Relaxed surfaces of LiCd2GaTe4 (I-4)

Miller indices refer to the conventional cell with roughly a = 6.4 Å, c = 12.4 Å. A slab's termination, or an adsorbate's site, needn't be the most stable one. Unless it was free, the lattice is the bulk crystal's, which may come from another functional.

A (102) slab (10 Cd, 5 Ga, 5 Li and 20 Te atoms), relaxed in r2SCAN+rVV10 with the first 8 atoms held:
40
Lattice="6.3262 0 0 0 17.9252 0 0 0 23.5451" pbc="T T F"
Te 4.704 6.841 11.671
Cd 0 0.032 11.787
Te 4.602 2.259 11.829
Cd 0 4.513 11.787
Li 0 8.995 11.787
Te 4.888 11.278 11.772
Ga 0 13.476 11.787
Te 4.785 15.602 11.874
Te 4.603 11.255 6.91
Te 4.774 2.126 7.027
Te 4.646 15.859 7.11
Te 4.45 6.724 7.282
Li 5.974 13.49 7.523
Ga 5.873 0 7.886
Cd 5.919 4.463 7.928
Cd 5.909 9.082 7.88
Li 3.292 2.246 9.37
Cd 3.341 11.314 9.357
Te 1.577 0.108 9.451
Ga 3.13 6.77 9.54
Cd 3.181 15.616 9.512
Te 1.785 4.508 9.588
Te 1.427 13.413 9.569
Te 1.696 8.947 9.69
Te 1.601 13.628 13.876
Te 1.758 0.065 13.989
Te 1.533 8.95 14.006
Cd 3.153 11.291 14.02
Ga 3.174 2.301 14.082
Te 1.584 4.408 14.126
Cd 3.27 6.635 14.114
Li 3.34 15.764 14.276
Ga 5.902 9.01 15.644
Cd 5.865 0.008 15.707
Cd 5.879 13.557 15.722
Li 6.021 4.486 16.042
Te 4.432 2.312 16.323
Te 4.68 11.118 16.443
Te 4.781 6.906 16.468
Te 4.597 15.716 16.7

A (110) slab (12 Cd, 6 Ga, 6 Li and 24 Te atoms), relaxed in r2SCAN+rVV10:
48
Lattice="8.9466 0 0 0 12.6977 0 0 0 27.7998" pbc="T T F"
Te 6.298 1.641 7.109
Te 2.39 8.266 7.077
Li 8.373 0.119 7.442
Cd 0.974 6.345 8.136
Te 4.292 11.319 9.076
Ga 6.39 2.883 9.243
Te 4.574 4.827 9.176
Ga 2.423 9.529 9.337
Te 0.127 11.03 9.312
Te 8.774 4.436 9.595
Cd 6.519 9.988 9.891
Cd 2.391 3.449 10.102
Te 2.169 7.961 11.47
Li 4.514 12.536 11.503
Te 6.565 1.62 11.567
Li 0.031 6.267 11.64
Cd 4.422 6.262 11.608
Cd 8.824 12.665 11.586
Te 6.76 7.884 11.711
Te 2.313 1.404 11.944
Ga 6.707 9.43 13.833
Te 4.629 11.051 13.808
Cd 6.71 3.154 13.944
Te 0.163 4.698 13.874
Cd 2.236 9.503 13.856
Te 8.784 11.047 13.926
Ga 2.24 3.081 13.967
Te 4.318 4.703 13.992
Te 6.634 7.753 15.855
Te 2.187 1.535 16.089
Cd 0.122 6.316 16.214
Te 2.381 7.969 16.233
Cd 4.524 12.61 16.192
Li 8.915 12.615 16.16
Te 6.777 1.612 16.33
Li 4.432 6.188 16.297
Cd 6.556 9.797 17.698
Cd 2.427 3.639 17.908
Te 0.172 10.785 18.205
Ga 6.523 3.18 18.463
Te 8.82 4.681 18.488
Ga 2.557 9.232 18.556
Te 4.373 11.176 18.624
Te 4.654 4.971 18.724
Cd 7.973 12.693 19.664
Li 0.574 6.468 20.358
Te 6.556 1.917 20.722
Te 2.648 7.99 20.691

A (102) slab (20 Cd, 10 Ga, 10 Li and 40 Te atoms), relaxed in r2SCAN+rVV10 with the first 32 atoms held:
80
Lattice="6.3262 0 0 0 35.8504 0 0 0 25.5832" pbc="T T F"
Te 4.704 6.841 11.671
Te 4.704 24.766 11.671
Cd 0 0.032 11.787
Te 4.602 2.259 11.829
Cd 0 4.513 11.787
Li 0 8.995 11.787
Te 4.888 11.278 11.772
Ga 0 13.476 11.787
Cd 0 17.957 11.787
Te 4.602 20.184 11.829
Cd 0 22.439 11.787
Li 0 26.92 11.787
Te 4.888 29.203 11.772
Ga 0 31.401 11.787
Te 4.785 15.602 11.874
Te 4.785 33.527 11.874
Te 1.541 13.571 13.912
Te 1.541 31.496 13.912
Te 1.725 0.083 14.013
Ga 3.163 2.281 14.027
Cd 3.163 6.762 14.027
Cd 3.163 11.243 14.027
Li 3.163 15.725 14.027
Te 1.725 18.008 14.013
Ga 3.163 20.206 14.027
Cd 3.163 24.687 14.027
Cd 3.163 29.168 14.027
Li 3.163 33.65 14.027
Te 1.622 4.406 14.114
Te 1.439 8.988 14.07
Te 1.622 22.331 14.114
Te 1.439 26.914 14.07
Te 4.609 11.271 6.939
Te 4.756 2.022 7.043
Te 4.654 15.942 7.107
Te 4.769 20.172 7.057
Te 4.655 33.638 7.125
Te 4.464 6.686 7.279
Te 4.441 24.875 7.321
Li 5.956 13.542 7.542
Cd 5.896 4.389 7.921
Cd 5.893 9.07 7.884
Ga 5.864 18.029 7.89
Cd 5.872 22.573 7.921
Li 5.64 31.174 7.95
Ga 5.865 35.737 7.883
Cd 5.416 27.51 8.173
Cd 3.45 29.118 9.258
Te 1.569 0.07 9.442
Li 3.284 2.216 9.387
Cd 3.317 11.321 9.373
Li 3.274 20.243 9.385
Ga 3.132 6.753 9.535
Cd 3.185 15.667 9.503
Te 1.577 18.086 9.456
Ga 3.056 24.797 9.538
Te 1.494 31.249 9.547
Cd 3.152 33.525 9.529
Te 1.774 4.485 9.575
Te 1.434 13.446 9.575
Te 1.758 22.503 9.563
Te 1.585 26.955 9.607
Te 1.695 8.932 9.683
Ga 5.804 8.987 15.714
Cd 5.775 13.565 15.713
Cd 5.778 17.943 15.679
Cd 5.77 35.81 15.672
Cd 5.799 31.392 15.763
Li 5.999 4.466 15.97
Li 6.167 22.43 16.222
Ga 6.277 26.843 16.21
Te 4.411 2.304 16.284
Te 4.438 20.296 16.281
Te 4.687 6.853 16.42
Te 4.615 11.117 16.493
Te 4.411 15.728 16.528
Te 4.738 28.938 16.55
Te 4.423 33.59 16.508
Te 4.242 24.881 16.71
Te 1.516 25.229 17.679

A (103) slab (6 Cd, 3 Ga, 3 Li and 12 Te atoms), relaxed in r2SCAN+rVV10 with the first 10 atoms held:
24
Lattice="6.3262 0 0 -3.1631 11.4173 0 0 0 24.4994" pbc="T T F"
Li 3.163 6.159 10.274
Te 1.725 8.401 10.708
Ga 3.163 10.554 11.153
Te 4.785 1.203 11.656
Cd 0 3.53 12.033
Te 4.602 5.705 12.511
Cd 0 7.925 12.912
Te -1.622 10.229 13.256
Li 3.163 0.901 13.792
Te 1.725 3.143 14.226
Te 4.798 2.189 7.114
Te -1.676 6.414 7.929
Ga -0.532 4.161 8.264
Te -1.924 10.964 8.885
Cd -0.507 8.606 9.069
Cd 3.161 1.61 9.279
Te 1.57 4.019 9.778
Ga 3.183 5.319 14.694
Cd 2.659 10.039 15.055
Te 1.632 7.416 15.184
Cd -0.539 2.731 15.818
Te 4.364 0.452 16.33
Te 4.307 4.817 16.982
Li -0.033 6.503 16.99

A (105) slab (10 Cd, 5 Ga, 5 Li and 20 Te atoms), relaxed in r2SCAN+rVV10 with the first 16 atoms held:
40
Lattice="6.3262 0 0 -3.1631 17.0422 0 0 0 27.5648" pbc="T T F"
Te -1.725 10.265 11.642
Li 3.163 5.301 11.903
Te 4.785 0.166 12.233
Cd 0 12.354 12.493
Te 1.725 7.404 12.791
Cd 0 2.365 13.082
Te -1.622 14.538 13.305
Ga 3.163 9.419 13.671
Te 4.602 4.394 13.999
Li 0 16.472 14.26
Te 1.622 11.337 14.589
Cd 0 6.483 14.849
Te 1.725 1.533 15.148
Cd 3.163 13.537 15.439
Te 4.704 8.667 15.661
Ga 3.163 3.548 16.028
Te 4.601 2.118 8.031
Te -1.81 15.742 9.221
Ga -0.664 3.867 9.506
Te 4.563 6.14 9.581
Li -0.093 0.871 9.784
Cd 3.067 0.761 10.008
Li -1.971 12.856 10.082
Te 1.593 13.243 10.335
Te 1.477 3.239 10.837
Cd -0.414 7.894 11.174
Ga 3.041 15.153 11.326
Te 1.301 15.496 16.342
Li 0.159 10.486 16.815
Te 1.514 5.356 17.006
Cd -0.077 0.501 17.149
Cd 2.666 7.875 17.391
Te -1.48 12.573 17.47
Te 4.86 2.936 17.983
Ga -0.122 14.585 18.485
Cd 3.122 1.105 18.812
Te 1.354 9.525 19.062
Cd 2.559 11.994 19.055
Te -1.919 16.388 19.413
Te 1.41 14.077 20.435
